Relaxed point defects in LuIn3O6 (I212121)

Each is one defect in a periodic cell, named by the atoms that it adds and removes. Nearby atoms may have rearranged, and its site needn't be the most stable one. Unless it was free, the lattice is the bulk crystal's, which may come from another functional.

One O vacancy (In24Lu8O47, charge +2), loosely relaxed in r2SCAN:
79
Lattice="0 0 -10.2104 0 10.2125 0 10.2207 0 0" pbc="T T T"
Lu 7.692 5.431 -10.182
Lu 2.54 9.868 -10.209
In 5.094 2.567 -9.84
In 0.015 7.657 -9.84
O 3.552 1.222 -9.092
O 6.68 3.862 -9.1
O 1.58 6.311 -9.112
O 8.602 8.994 -9.106
O 9.125 1.562 -9.023
O 1.108 3.543 -9.015
O 6.229 6.715 -8.992
O 4.018 8.626 -9.005
O 3.865 3.987 -8.655
O 6.379 1.075 -8.62
O 9.013 6.251 -8.597
O 1.196 9.086 -8.634
In 9.895 0.026 -7.696
In 2.54 2.57 -7.685
In 7.694 2.555 -7.699
In 0.349 5.1 -7.674
Lu 5.445 5.081 -7.677
In 2.519 7.633 -7.679
Lu 4.78 0.004 -7.648
In 7.679 7.677 -7.617
O 1.21 1.133 -6.714
O 9.011 3.997 -6.702
O 3.823 6.173 -6.708
O 6.317 9.084 -6.407
O 8.678 1.267 -6.251
O 3.993 1.574 -6.32
O 6.225 3.509 -6.32
O 1.093 6.669 -6.329
O 9.128 8.687 -6.332
O 1.581 3.896 -6.237
O 6.661 6.348 -6.206
O 3.504 8.958 -6.245
In 5.008 7.576 -5.597
In 0.027 2.584 -5.467
In 7.785 9.981 -5.155
Lu 2.522 0.344 -5.123
Lu 7.666 4.744 -5.106
In 2.54 5.441 -5.123
In 5.089 2.551 -4.778
In 10.216 7.643 -4.801
O 3.552 3.947 -3.99
O 8.638 6.36 -3.978
O 1.517 8.97 -4.009
O 6.614 1.039 -3.935
O 1.098 1.591 -3.898
O 9.102 3.505 -3.898
O 4.129 6.779 -3.896
O 1.27 6.215 -3.564
O 8.861 9.088 -3.554
O 3.871 1.16 -3.519
O 6.319 3.905 -3.516
Lu 0.322 0.007 -2.556
In 2.547 2.601 -2.551
In 4.797 5.095 -2.554
Lu 9.917 5.069 -2.56
In 2.547 7.647 -2.577
In 7.673 2.529 -2.529
In 5.343 0.184 -2.391
In 7.813 7.623 -2.436
O 8.962 1.101 -1.573
O 1.257 3.992 -1.563
O 6.361 6.254 -1.609
O 3.901 9.09 -1.609
O 6.659 9.026 -1.296
O 4.021 3.534 -1.216
O 3.555 6.314 -1.16
O 9.184 6.643 -1.177
O 1.095 8.626 -1.227
O 1.566 1.231 -1.132
O 6.235 1.615 -1.145
O 8.662 3.862 -1.114
In 5.107 7.648 -0.363
In 0.012 2.553 -0.34
In 7.675 0.347 -0.005
In 2.566 4.766 -0.012

One O vacancy (In24Lu8O47, charge +1, atomic moments summing to 0.6 μB), relaxed in r2SCAN:
79
Lattice="0 0 -10.2104 0 10.2125 0 10.2207 0 0" pbc="T T T"
Lu 7.68 5.443 -10.195
Lu 2.545 9.867 -10.209
In 5.101 2.561 -9.855
In 0.007 7.655 -9.856
O 3.547 1.23 -9.096
O 6.677 3.867 -9.102
O 1.58 6.315 -9.1
O 8.621 8.999 -9.106
O 9.121 1.563 -9.021
O 1.103 3.543 -9.01
O 6.227 6.71 -8.995
O 4.013 8.629 -8.999
O 6.37 1.093 -8.634
O 3.865 3.994 -8.648
O 9.017 6.246 -8.612
O 1.204 9.08 -8.629
Lu 4.78 0.003 -7.651
In 9.895 0.019 -7.69
In 2.545 2.574 -7.681
In 7.687 2.551 -7.694
In 0.349 5.106 -7.667
Lu 5.442 5.105 -7.664
In 2.542 7.638 -7.656
In 7.682 7.679 -7.629
O 1.213 1.134 -6.709
O 9.014 3.99 -6.704
O 3.867 6.22 -6.661
O 6.347 9.099 -6.52
O 3.995 1.582 -6.323
O 6.221 3.514 -6.324
O 1.105 6.669 -6.323
O 9.14 8.675 -6.335
O 8.672 1.249 -6.247
O 1.582 3.901 -6.232
O 6.682 6.349 -6.214
O 3.527 8.969 -6.229
In 0.021 2.575 -5.462
In 5.083 7.64 -5.469
In 7.75 9.942 -5.154
Lu 2.539 0.343 -5.114
Lu 7.665 4.746 -5.11
In 2.554 5.45 -5.114
In 5.095 2.552 -4.773
In 0.002 7.649 -4.795
O 6.643 1.097 -3.965
O 3.541 3.924 -3.989
O 8.656 6.346 -4.002
O 1.532 8.972 -4.004
O 1.098 1.587 -3.894
O 9.104 3.507 -3.895
O 4.07 6.725 -3.876
O 1.259 6.214 -3.558
O 8.897 9.094 -3.563
O 3.881 1.155 -3.515
O 6.317 3.927 -3.515
Lu 0.319 0.002 -2.556
In 4.778 5.092 -2.55
Lu 9.903 5.085 -2.56
In 2.548 7.642 -2.57
In 5.392 0.086 -2.483
In 7.661 2.528 -2.533
In 2.549 2.588 -2.544
In 7.722 7.633 -2.524
O 8.962 1.106 -1.57
O 1.248 3.992 -1.561
O 6.335 6.234 -1.598
O 3.896 9.083 -1.6
O 6.21 1.579 -1.181
O 4.01 3.534 -1.208
O 9.137 6.675 -1.211
O 1.096 8.626 -1.224
O 6.667 9.01 -1.229
O 1.561 1.231 -1.123
O 8.654 3.864 -1.113
O 3.541 6.311 -1.135
In 5.102 7.648 -0.357
In 0.005 2.554 -0.341
In 7.666 0.341 -0.006
In 2.559 4.765 -0.004

One Lu vacancy (In24Lu7O48, charge -3), loosely relaxed in r2SCAN:
79
Lattice="0 0 -10.2104 0 10.2125 0 10.2207 0 0" pbc="T T T"
In 7.622 0.351 -10.176
In 2.579 4.757 -10.206
Lu 7.678 5.453 -10.202
Lu 2.628 9.857 -10.117
In 0.022 7.668 -9.858
In 5.095 2.464 -9.8
O 3.377 1.39 -9.25
O 6.693 3.886 -9.112
O 1.551 6.293 -9.096
O 3.853 8.394 -9.119
O 8.656 9.002 -9.115
O 9.163 1.564 -8.998
O 1.095 3.557 -9.007
O 6.25 6.677 -9.009
O 6.386 1.155 -8.695
O 3.881 4.047 -8.655
O 9.006 6.252 -8.61
O 1.182 9.078 -8.609
In 7.633 2.482 -7.673
In 2.587 2.555 -7.683
In 0.341 5.104 -7.661
Lu 5.468 5.105 -7.662
In 9.878 10.211 -7.662
In 2.588 7.654 -7.64
In 7.633 7.728 -7.65
O 1.182 1.131 -6.715
O 9.006 3.957 -6.713
O 3.881 6.163 -6.668
O 6.386 9.055 -6.629
O 6.248 3.534 -6.314
O 1.096 6.653 -6.316
O 9.163 8.646 -6.326
O 8.655 1.208 -6.209
O 3.853 1.816 -6.204
O 1.551 3.915 -6.226
O 6.693 6.323 -6.211
O 3.377 8.821 -6.075
In 0.021 2.54 -5.465
In 5.095 7.747 -5.525
Lu 2.627 0.353 -5.208
Lu 7.679 4.757 -5.122
In 2.578 5.453 -5.118
In 7.623 9.858 -5.148
In 5.105 2.559 -4.771
In 0.029 7.682 -4.78
O 6.697 1.219 -3.996
O 8.675 6.346 -3.999
O 1.547 8.997 -3.969
O 1.127 1.586 -3.902
O 9.128 3.52 -3.889
O 3.528 3.918 -3.945
O 4.043 6.675 -3.919
O 6.195 8.638 -3.868
O 8.96 9.11 -3.56
O 3.915 1.117 -3.5
O 6.332 3.982 -3.518
O 1.26 6.225 -3.547
In 4.765 5.105 -2.557
Lu 9.909 5.105 -2.556
In 2.593 7.671 -2.594
In 7.658 7.685 -2.58
Lu 0.352 10.211 -2.557
In 5.463 10.211 -2.557
In 2.594 2.538 -2.519
In 7.658 2.525 -2.534
O 8.961 1.101 -1.552
O 1.26 3.984 -1.566
O 6.332 6.229 -1.596
O 3.915 9.092 -1.614
O 6.196 1.571 -1.245
O 4.043 3.534 -1.195
O 3.527 6.291 -1.169
O 9.127 6.691 -1.224
O 1.126 8.623 -1.21
O 1.547 1.212 -1.144
O 8.675 3.864 -1.115
O 6.697 8.99 -1.117
In 0.029 2.528 -0.334
In 5.105 7.65 -0.341

One Lu vacancy (In24Lu7O48, charge -2, atomic moments summing to 0.9 μB), relaxed in r2SCAN:
79
Lattice="0 0 -10.2104 0 10.2125 0 10.2207 0 0" pbc="T T T"
In 7.639 0.335 -10.193
Lu 2.622 9.841 -10.125
In 0.019 7.662 -9.864
In 5.088 2.484 -9.817
O 3.407 1.358 -9.224
O 6.687 3.859 -9.11
O 1.551 6.29 -9.098
O 3.86 8.395 -9.112
O 8.652 9 -9.113
O 9.132 1.564 -8.998
O 1.098 3.545 -9.004
O 6.246 6.666 -9.012
O 6.38 1.143 -8.676
O 3.878 4.035 -8.658
O 9.007 6.242 -8.619
O 1.179 9.073 -8.61
In 7.645 2.501 -7.654
In 2.578 2.563 -7.675
In 0.342 5.104 -7.662
Lu 5.456 5.106 -7.662
In 7.645 7.709 -7.668
In 9.877 10.211 -7.661
In 2.576 7.645 -7.645
O 1.179 1.136 -6.715
O 9.007 3.967 -6.705
O 3.877 6.172 -6.667
O 6.379 9.072 -6.653
O 6.245 3.545 -6.313
O 1.096 6.662 -6.318
O 9.132 8.646 -6.325
O 8.652 1.21 -6.211
O 3.86 1.813 -6.21
O 1.551 3.918 -6.225
O 6.686 6.351 -6.213
O 3.395 8.845 -6.096
In 0.02 2.547 -5.459
In 5.083 7.731 -5.512
Lu 2.621 0.369 -5.198
Lu 7.678 4.768 -5.114
In 2.572 5.452 -5.113
In 7.638 9.875 -5.132
In 5.107 2.566 -4.765
In 0.026 7.683 -4.781
O 6.694 1.221 -3.986
O 8.675 6.351 -4.001
O 1.561 8.995 -3.985
O 1.129 1.587 -3.9
O 9.123 3.523 -3.891
O 3.529 3.92 -3.947
O 4.039 6.679 -3.918
O 6.207 8.646 -3.896
O 8.972 9.112 -3.557
O 3.918 1.122 -3.5
O 6.334 3.98 -3.514
O 1.257 6.228 -3.548
In 4.767 5.105 -2.558
Lu 9.91 5.105 -2.556
In 2.59 7.666 -2.593
In 7.663 7.683 -2.584
Lu 0.364 10.211 -2.556
In 5.459 10.211 -2.557
In 2.59 2.543 -2.522
In 7.664 2.528 -2.532
O 8.974 1.1 -1.555
O 1.257 3.981 -1.565
O 6.334 6.23 -1.601
O 3.918 9.086 -1.611
O 6.209 1.564 -1.22
O 4.038 3.531 -1.197
O 3.53 6.29 -1.167
O 9.121 6.688 -1.222
O 1.129 8.622 -1.211
O 1.563 1.216 -1.124
O 8.674 3.859 -1.113
O 6.694 8.989 -1.127
In 0.025 2.529 -0.331
In 5.107 7.643 -0.348
In 2.572 4.758 0
Lu 7.677 5.442 0

One In vacancy (In23Lu8O48, charge -3), loosely relaxed in r2SCAN:
79
Lattice="0 0 -10.2104 0 10.2125 0 10.2207 0 0" pbc="T T T"
In 7.664 0.355 -10.19
In 2.519 4.712 -10.179
Lu 7.695 5.449 -10.186
Lu 2.566 9.874 -10.198
In 5.081 2.599 -9.852
In 0.016 7.654 -9.853
O 3.773 1.091 -9.332
O 0.934 3.709 -9.135
O 6.753 3.86 -9.092
O 1.585 6.356 -9.097
O 8.641 8.992 -9.093
O 9.126 1.537 -9.002
O 6.243 6.69 -8.998
O 3.977 8.546 -8.993
O 3.998 4.173 -8.849
O 6.409 1.113 -8.616
O 9.027 6.246 -8.597
O 1.194 9.09 -8.638
Lu 4.753 0.054 -7.699
In 7.682 2.532 -7.665
Lu 5.418 5.083 -7.667
In 0.392 5.05 -7.639
In 2.54 7.634 -7.648
In 7.67 7.669 -7.635
In 9.876 10.211 -7.639
O 8.965 3.978 -6.714
O 6.337 9.081 -6.684
O 3.867 6.209 -6.648
O 1.083 0.957 -6.528
O 6.214 3.539 -6.308
O 1.09 6.734 -6.324
O 9.08 8.642 -6.297
O 8.58 1.217 -6.204
O 4.221 1.389 -6.179
O 6.68 6.358 -6.195
O 3.509 8.946 -6.24
O 1.405 4.012 -6.062
In 0.049 2.532 -5.496
In 5.085 7.672 -5.465
Lu 2.581 0.396 -5.17
Lu 7.671 4.749 -5.124
In 2.535 5.437 -5.111
In 7.627 9.873 -5.116
In 0.012 7.692 -4.773
In 5.119 2.542 -4.745
O 3.56 3.902 -4.001
O 8.647 6.354 -4.001
O 1.589 8.991 -3.99
O 6.695 1.193 -3.939
O 9.1 3.502 -3.905
O 4.008 6.673 -3.903
O 6.191 8.65 -3.891
O 1.128 1.607 -3.849
O 6.331 3.983 -3.509
O 1.227 6.254 -3.541
O 8.965 9.111 -3.54
O 3.903 1.131 -3.435
Lu 0.354 0.018 -2.566
In 4.751 5.096 -2.556
Lu 9.887 5.089 -2.58
In 2.559 7.643 -2.574
In 7.651 7.68 -2.569
In 5.444 0.017 -2.508
In 7.663 2.533 -2.535
In 2.572 2.565 -2.537
O 8.98 1.109 -1.557
O 1.252 3.992 -1.641
O 6.319 6.229 -1.587
O 3.907 9.047 -1.594
O 4.018 3.526 -1.271
O 6.241 1.585 -1.183
O 9.115 6.692 -1.222
O 1.09 8.617 -1.238
O 1.546 1.229 -1.099
O 8.639 3.879 -1.142
O 3.508 6.294 -1.143
O 6.681 8.998 -1.103
In 0 2.559 -0.325
In 5.08 7.62 -0.336

One In vacancy (In23Lu8O48, charge -2, atomic moments summing to 0.9 μB), loosely relaxed in r2SCAN:
79
Lattice="0 0 -10.2104 0 10.2125 0 10.2207 0 0" pbc="T T T"
In 7.667 0.351 -10.196
In 2.532 4.728 -10.193
Lu 7.686 5.453 -10.195
Lu 2.559 9.869 -10.206
In 5.095 2.588 -9.861
In 0.005 7.658 -9.859
O 3.758 1.099 -9.31
O 0.956 3.703 -9.121
O 6.736 3.862 -9.095
O 1.578 6.346 -9.098
O 8.641 8.995 -9.092
O 9.127 1.547 -9
O 6.236 6.69 -8.998
O 3.976 8.561 -8.996
O 3.985 4.148 -8.835
O 6.403 1.111 -8.624
O 9.023 6.245 -8.604
O 1.196 9.085 -8.634
Lu 4.76 0.044 -7.696
In 7.677 2.531 -7.666
Lu 5.429 5.087 -7.664
In 0.372 5.07 -7.639
In 2.54 7.635 -7.649
In 7.667 7.67 -7.638
In 9.87 10.208 -7.642
O 8.97 3.977 -6.713
O 3.864 6.207 -6.659
O 6.336 9.083 -6.683
O 1.087 0.964 -6.529
O 6.211 3.533 -6.311
O 1.094 6.72 -6.322
O 9.083 8.638 -6.3
O 8.585 1.215 -6.21
O 4.21 1.386 -6.177
O 6.679 6.353 -6.199
O 3.513 8.948 -6.24
O 1.403 4.013 -6.071
In 0.032 2.527 -5.486
In 5.095 7.668 -5.463
Lu 2.572 0.38 -5.158
Lu 7.668 4.751 -5.117
In 2.546 5.443 -5.104
In 7.631 9.872 -5.114
In 0.006 7.687 -4.77
In 5.127 2.548 -4.736
O 3.558 3.9 -3.997
O 8.648 6.352 -4.001
O 1.586 8.987 -3.994
O 6.696 1.197 -3.943
O 1.13 1.607 -3.852
O 9.104 3.504 -3.902
O 4.011 6.674 -3.906
O 6.193 8.65 -3.893
O 6.331 3.984 -3.504
O 1.233 6.247 -3.543
O 8.967 9.11 -3.542
O 3.903 1.135 -3.448
Lu 0.35 0.011 -2.564
In 4.759 5.104 -2.558
Lu 9.886 5.094 -2.578
In 2.562 7.644 -2.576
In 7.652 7.682 -2.572
In 5.448 0.014 -2.516
In 7.667 2.533 -2.534
In 2.572 2.567 -2.536
O 8.982 1.109 -1.557
O 1.252 3.992 -1.62
O 6.32 6.234 -1.59
O 3.905 9.055 -1.595
O 4.02 3.532 -1.259
O 6.24 1.582 -1.187
O 9.113 6.692 -1.223
O 1.095 8.618 -1.234
O 1.552 1.232 -1.098
O 8.646 3.877 -1.132
O 3.516 6.3 -1.142
O 6.681 9 -1.107
In 10.218 2.552 -0.331
In 5.089 7.63 -0.341

One interstitial O atom (In24Lu8O49, charge -2), loosely relaxed in r2SCAN:
81
Lattice="0 0 -10.2104 0 10.2125 0 10.2207 0 0" pbc="T T T"
Lu 2.613 9.854 -10.201
In 5.128 2.537 -9.89
In 0.029 7.644 -9.897
O 3.547 1.243 -9.104
O 6.701 3.818 -9.074
O 1.588 6.307 -9.106
O 6.247 6.642 -9.062
O 8.693 8.972 -9.138
O 9.098 1.549 -8.974
O 1.096 3.559 -9.027
O 4.027 8.601 -9.012
O 6.333 1.035 -8.828
O 3.864 4.01 -8.697
O 9.036 6.2 -8.667
O 1.227 9.069 -8.649
In 2.522 2.589 -7.717
In 0.322 5.093 -7.658
Lu 5.451 5.113 -7.689
In 7.707 7.62 -7.693
In 2.579 7.657 -7.659
In 9.899 10.198 -7.67
Lu 4.857 0.114 -7.534
In 7.523 2.352 -7.51
O 1.231 1.111 -6.754
O 6.306 8.847 -6.822
O 8.993 3.933 -6.709
O 3.862 6.209 -6.69
O 9.101 8.628 -6.354
O 3.786 1.717 -6.312
O 6.169 3.694 -6.3
O 1.106 6.679 -6.333
O 6.239 1.092 -6.212
O 8.846 1.167 -6.174
O 1.549 3.924 -6.243
O 6.736 6.304 -6.241
O 3.54 8.982 -6.212
In 0.037 2.551 -5.466
In 5.138 7.627 -5.5
In 7.556 9.936 -5.222
Lu 2.554 0.366 -5.137
Lu 7.681 4.74 -5.123
In 2.581 5.423 -5.123
In 5.244 2.408 -4.849
In 10.209 7.679 -4.802
O 3.575 3.87 -4.015
O 8.681 6.336 -4.011
O 1.575 8.96 -4.014
O 1.134 1.58 -3.886
O 9.167 3.526 -3.887
O 4.036 6.653 -3.933
O 6.206 8.633 -3.948
O 6.848 1.143 -3.75
O 1.271 6.213 -3.567
O 8.98 9.1 -3.587
O 3.95 1.097 -3.541
O 6.361 3.932 -3.52
In 2.617 2.552 -2.567
In 4.8 5.067 -2.607
Lu 9.92 5.102 -2.568
In 2.601 7.641 -2.61
In 7.667 7.679 -2.624
Lu 0.342 10.193 -2.577
In 7.708 2.54 -2.498
In 5.502 10.21 -2.549
O 1.272 3.97 -1.58
O 6.341 6.209 -1.635
O 3.934 9.071 -1.616
O 9.038 1.094 -1.524
O 6.223 1.588 -1.213
O 4.031 3.541 -1.228
O 3.558 6.305 -1.162
O 9.12 6.679 -1.236
O 1.148 8.611 -1.239
O 1.612 1.222 -1.124
O 8.711 3.851 -1.106
O 6.714 8.972 -1.145
In 5.133 7.649 -0.359
In 0.022 2.511 -0.312
In 7.691 0.322 -0.026
In 2.57 4.768 -0.035
Lu 7.673 5.4 -0.017

One interstitial O atom (In24Lu8O49, charge -1, atomic moments summing to 0.9 μB), loosely relaxed in r2SCAN:
81
Lattice="0 0 -10.2104 0 10.2125 0 10.2207 0 0" pbc="T T T"
In 5.126 2.537 -9.906
In 0.029 7.641 -9.893
O 3.534 1.245 -9.115
O 6.697 3.824 -9.08
O 1.587 6.303 -9.106
O 8.69 8.972 -9.129
O 9.116 1.538 -8.986
O 1.098 3.555 -9.026
O 6.245 6.657 -9.032
O 4.024 8.599 -9.016
O 6.336 1.04 -8.83
O 3.87 4.003 -8.692
O 9.035 6.207 -8.651
O 1.234 9.066 -8.642
In 2.524 2.592 -7.717
In 0.329 5.09 -7.66
Lu 5.452 5.098 -7.682
In 2.574 7.639 -7.66
In 7.719 7.632 -7.681
In 9.907 10.192 -7.673
Lu 4.794 0.073 -7.62
In 7.571 2.381 -7.586
O 6.361 8.95 -6.766
O 1.236 1.116 -6.739
O 8.995 3.932 -6.714
O 3.874 6.211 -6.684
O 6.179 1.041 -6.276
O 3.848 1.7 -6.324
O 6.193 3.607 -6.302
O 1.111 6.67 -6.331
O 9.12 8.629 -6.34
O 8.792 1.167 -6.193
O 1.558 3.914 -6.241
O 6.711 6.32 -6.239
O 3.556 8.979 -6.223
In 0.03 2.549 -5.467
In 5.128 7.639 -5.479
Lu 2.559 0.356 -5.129
Lu 7.689 4.745 -5.12
In 2.579 5.426 -5.122
In 7.627 9.911 -5.149
In 5.2 2.456 -4.783
In 0.004 7.666 -4.794
O 3.573 3.872 -4.01
O 8.678 6.337 -4.014
O 1.584 8.963 -4.015
O 1.132 1.578 -3.894
O 9.155 3.525 -3.895
O 4.034 6.654 -3.926
O 6.216 8.643 -3.943
O 6.811 1.176 -3.811
O 1.271 6.21 -3.563
O 8.989 9.093 -3.569
O 3.943 1.1 -3.54
O 6.357 3.951 -3.522
In 2.6 2.556 -2.561
In 4.795 5.08 -2.592
Lu 9.917 5.101 -2.565
In 2.596 7.636 -2.601
In 7.669 7.667 -2.609
Lu 0.349 10.196 -2.571
In 7.703 2.546 -2.504
In 5.495 10.207 -2.548
O 1.268 3.973 -1.579
O 6.341 6.21 -1.62
O 3.932 9.07 -1.615
O 9.028 1.099 -1.541
O 6.223 1.582 -1.232
O 4.027 3.539 -1.231
O 3.557 6.306 -1.153
O 9.121 6.677 -1.231
O 1.141 8.609 -1.238
O 1.605 1.224 -1.125
O 8.7 3.855 -1.105
O 6.713 8.973 -1.148
In 5.134 7.646 -0.359
In 0.021 2.52 -0.321
In 7.695 0.316 -0.035
In 2.568 4.766 -0.032
Lu 7.677 5.409 -0.009
Lu 2.598 9.85 -0.007

One interstitial Lu atom (In24Lu9O48, charge +3), loosely relaxed in r2SCAN:
81
Lattice="0 0 -10.2104 0 10.2125 0 10.2207 0 0" pbc="T T T"
In 2.544 4.749 -10.193
In 5.088 2.536 -9.879
In 10.207 7.646 -9.859
O 6.646 3.926 -9.158
O 3.541 1.176 -9.089
O 9.216 1.489 -9.108
O 1.552 6.292 -9.103
O 3.888 8.484 -9.084
O 8.626 9.007 -9.056
O 1.062 3.511 -8.994
O 6.201 6.74 -8.978
O 6.398 1.189 -8.561
O 3.869 3.95 -8.632
O 8.995 6.219 -8.594
O 1.193 9.057 -8.608
In 8.105 2.901 -8.142
Lu 4.638 9.975 -7.848
In 2.538 2.546 -7.69
In 0.393 5.125 -7.665
Lu 5.415 5.142 -7.661
In 2.487 7.584 -7.643
In 7.677 7.683 -7.632
In 9.901 10.183 -7.644
O 1.231 1.121 -6.687
O 9.056 4.019 -6.69
O 3.849 6.217 -6.655
O 6.359 9.299 -6.617
Lu 6.459 1.386 -6.39
O 8.614 1.236 -6.297
O 4.204 1.52 -6.286
O 6.225 3.511 -6.315
O 1.084 6.65 -6.301
O 9.135 8.63 -6.269
O 3.534 8.954 -6.278
O 1.61 3.875 -6.224
O 6.659 6.404 -6.208
In 0.033 2.562 -5.432
In 5.077 7.663 -5.409
Lu 2.583 0.329 -5.102
Lu 7.646 4.781 -5.095
In 2.526 5.476 -5.103
In 7.813 9.643 -4.935
In 0.038 7.607 -4.73
In 4.89 2.728 -4.537
O 6.668 1.192 -4.152
O 8.631 6.331 -3.988
O 1.592 8.974 -4.017
O 1.13 1.583 -3.899
O 9.07 3.504 -3.904
O 3.398 3.976 -3.88
O 3.994 6.679 -3.89
O 6.228 8.622 -3.871
O 3.891 1.159 -3.467
O 6.264 3.981 -3.49
O 1.228 6.21 -3.529
O 9.041 8.991 -3.431
In 2.541 7.63 -2.56
Lu 0.359 10.21 -2.558
In 7.642 2.539 -2.537
In 2.516 2.564 -2.481
In 4.717 5.144 -2.499
Lu 9.873 5.094 -2.546
In 7.65 7.626 -2.518
In 5.434 10.19 -2.548
O 8.957 1.106 -1.623
O 6.295 6.231 -1.593
O 3.886 9.075 -1.612
O 1.231 4 -1.547
O 6.213 1.536 -1.211
O 3.999 3.526 -1.19
O 9.12 6.682 -1.211
O 1.08 8.609 -1.223
O 1.562 1.223 -1.108
O 8.622 3.859 -1.07
O 3.504 6.303 -1.11
O 6.666 8.99 -1.111
In 0.034 2.558 -0.422
In 5.087 7.629 -0.393
In 7.682 0.305 -0.039
Lu 7.658 5.526 -0.024
Lu 2.495 9.825 -0.045

One interstitial In atom (In25Lu8O48, charge +3), loosely relaxed in r2SCAN:
81
Lattice="0 0 -10.2104 0 10.2125 0 10.2207 0 0" pbc="T T T"
In 2.543 4.753 -10.198
In 5.084 2.54 -9.877
In 10.21 7.644 -9.86
O 6.644 3.922 -9.153
O 3.532 1.184 -9.088
O 9.204 1.493 -9.098
O 1.552 6.294 -9.102
O 3.896 8.497 -9.079
O 8.627 9.003 -9.061
O 1.06 3.515 -8.996
O 6.202 6.738 -8.974
O 6.384 1.19 -8.556
O 3.864 3.956 -8.633
O 8.996 6.217 -8.593
O 1.195 9.059 -8.607
In 8.066 2.872 -8.105
Lu 4.643 10.001 -7.834
In 2.529 2.552 -7.698
In 0.388 5.123 -7.665
Lu 5.412 5.14 -7.664
In 2.494 7.586 -7.644
In 7.681 7.68 -7.633
In 9.896 10.178 -7.649
O 1.223 1.123 -6.682
O 9.051 4.008 -6.688
O 3.852 6.218 -6.653
O 6.368 9.318 -6.62
In 6.453 1.371 -6.395
O 8.594 1.218 -6.286
O 4.221 1.514 -6.29
O 6.222 3.491 -6.307
O 1.087 6.648 -6.302
O 9.134 8.626 -6.272
O 3.538 8.955 -6.274
O 1.61 3.873 -6.225
O 6.655 6.401 -6.207
In 0.031 2.566 -5.428
In 5.076 7.666 -5.406
Lu 2.586 0.327 -5.097
Lu 7.652 4.779 -5.09
In 2.53 5.473 -5.102
In 7.815 9.664 -4.943
In 0.038 7.607 -4.734
In 4.914 2.722 -4.551
O 6.67 1.204 -4.164
O 8.634 6.331 -3.988
O 1.594 8.974 -4.017
O 1.131 1.583 -3.9
O 9.075 3.506 -3.901
O 3.412 3.969 -3.889
O 3.997 6.679 -3.888
O 6.232 8.63 -3.877
O 3.896 1.16 -3.472
O 6.273 3.985 -3.487
O 1.231 6.211 -3.53
O 9.041 8.995 -3.437
In 2.543 7.629 -2.56
Lu 0.359 10.21 -2.558
In 5.432 10.189 -2.551
In 7.644 2.545 -2.533
In 2.521 2.565 -2.485
In 4.72 5.143 -2.5
Lu 9.877 5.097 -2.543
In 7.651 7.628 -2.522
O 8.957 1.108 -1.621
O 6.297 6.233 -1.59
O 3.886 9.076 -1.613
O 1.233 3.998 -1.548
O 6.214 1.533 -1.207
O 4.001 3.527 -1.191
O 9.118 6.682 -1.21
O 1.081 8.609 -1.224
O 1.561 1.225 -1.109
O 8.624 3.86 -1.071
O 3.506 6.305 -1.11
O 6.666 8.991 -1.113
In 0.03 2.557 -0.415
In 5.087 7.632 -0.388
In 7.686 0.302 -0.039
Lu 7.658 5.521 -0.021
Lu 2.496 9.826 -0.045

One interstitial In atom (In25Lu8O48, charge +1), loosely relaxed in r2SCAN:
81
Lattice="0 0 -10.2104 0 10.2125 0 10.2207 0 0" pbc="T T T"
In 2.545 4.753 -10.197
In 5.086 2.534 -9.884
In 10.206 7.645 -9.863
O 6.624 3.924 -9.172
O 3.527 1.182 -9.114
O 9.205 1.486 -9.086
O 1.549 6.294 -9.106
O 3.891 8.494 -9.084
O 8.637 8.991 -9.067
O 1.075 3.515 -8.993
O 6.201 6.731 -8.983
O 6.362 1.158 -8.575
O 3.861 3.955 -8.637
O 8.996 6.213 -8.6
O 1.202 9.06 -8.615
In 8.054 2.875 -8.075
Lu 4.63 10.003 -7.849
In 2.541 2.543 -7.689
In 0.383 5.12 -7.661
Lu 5.41 5.14 -7.677
In 2.494 7.592 -7.648
In 7.675 7.678 -7.632
In 9.904 10.179 -7.644
O 1.234 1.117 -6.673
O 9.059 4.039 -6.651
O 3.85 6.224 -6.665
O 6.354 9.257 -6.64
In 6.469 1.378 -6.384
O 8.637 1.22 -6.262
O 4.181 1.524 -6.329
O 6.205 3.522 -6.315
O 1.094 6.656 -6.304
O 9.139 8.619 -6.275
O 3.531 8.962 -6.272
O 1.617 3.879 -6.225
O 6.655 6.377 -6.213
In 0.033 2.571 -5.422
In 5.092 7.669 -5.42
Lu 2.581 0.329 -5.099
Lu 7.648 4.784 -5.083
In 2.534 5.474 -5.106
In 7.837 9.689 -4.932
In 0.034 7.607 -4.738
In 4.9 2.744 -4.576
O 6.674 1.211 -4.113
O 8.636 6.328 -3.986
O 1.594 8.976 -4.016
O 1.13 1.579 -3.888
O 9.074 3.511 -3.886
O 3.396 3.979 -3.877
O 3.999 6.687 -3.896
O 6.241 8.628 -3.882
O 3.891 1.164 -3.486
O 6.272 4.002 -3.486
O 1.231 6.21 -3.529
O 9.054 8.979 -3.426
Lu 0.354 0.001 -2.551
In 2.547 7.631 -2.567
In 5.44 10.199 -2.557
In 7.637 2.544 -2.526
In 2.523 2.563 -2.483
In 4.722 5.141 -2.504
Lu 9.879 5.092 -2.545
In 7.648 7.626 -2.528
O 8.962 1.106 -1.608
O 6.299 6.227 -1.586
O 3.887 9.08 -1.617
O 1.228 3.996 -1.545
O 6.214 1.533 -1.205
O 3.993 3.53 -1.193
O 9.12 6.672 -1.213
O 1.085 8.606 -1.229
O 1.561 1.222 -1.105
O 8.63 3.862 -1.068
O 3.505 6.311 -1.112
O 6.668 8.983 -1.118
In 0.023 2.553 -0.395
In 5.094 7.635 -0.386
In 7.676 0.3 -0.025
Lu 7.657 5.509 -0.018
Lu 2.499 9.826 -0.047
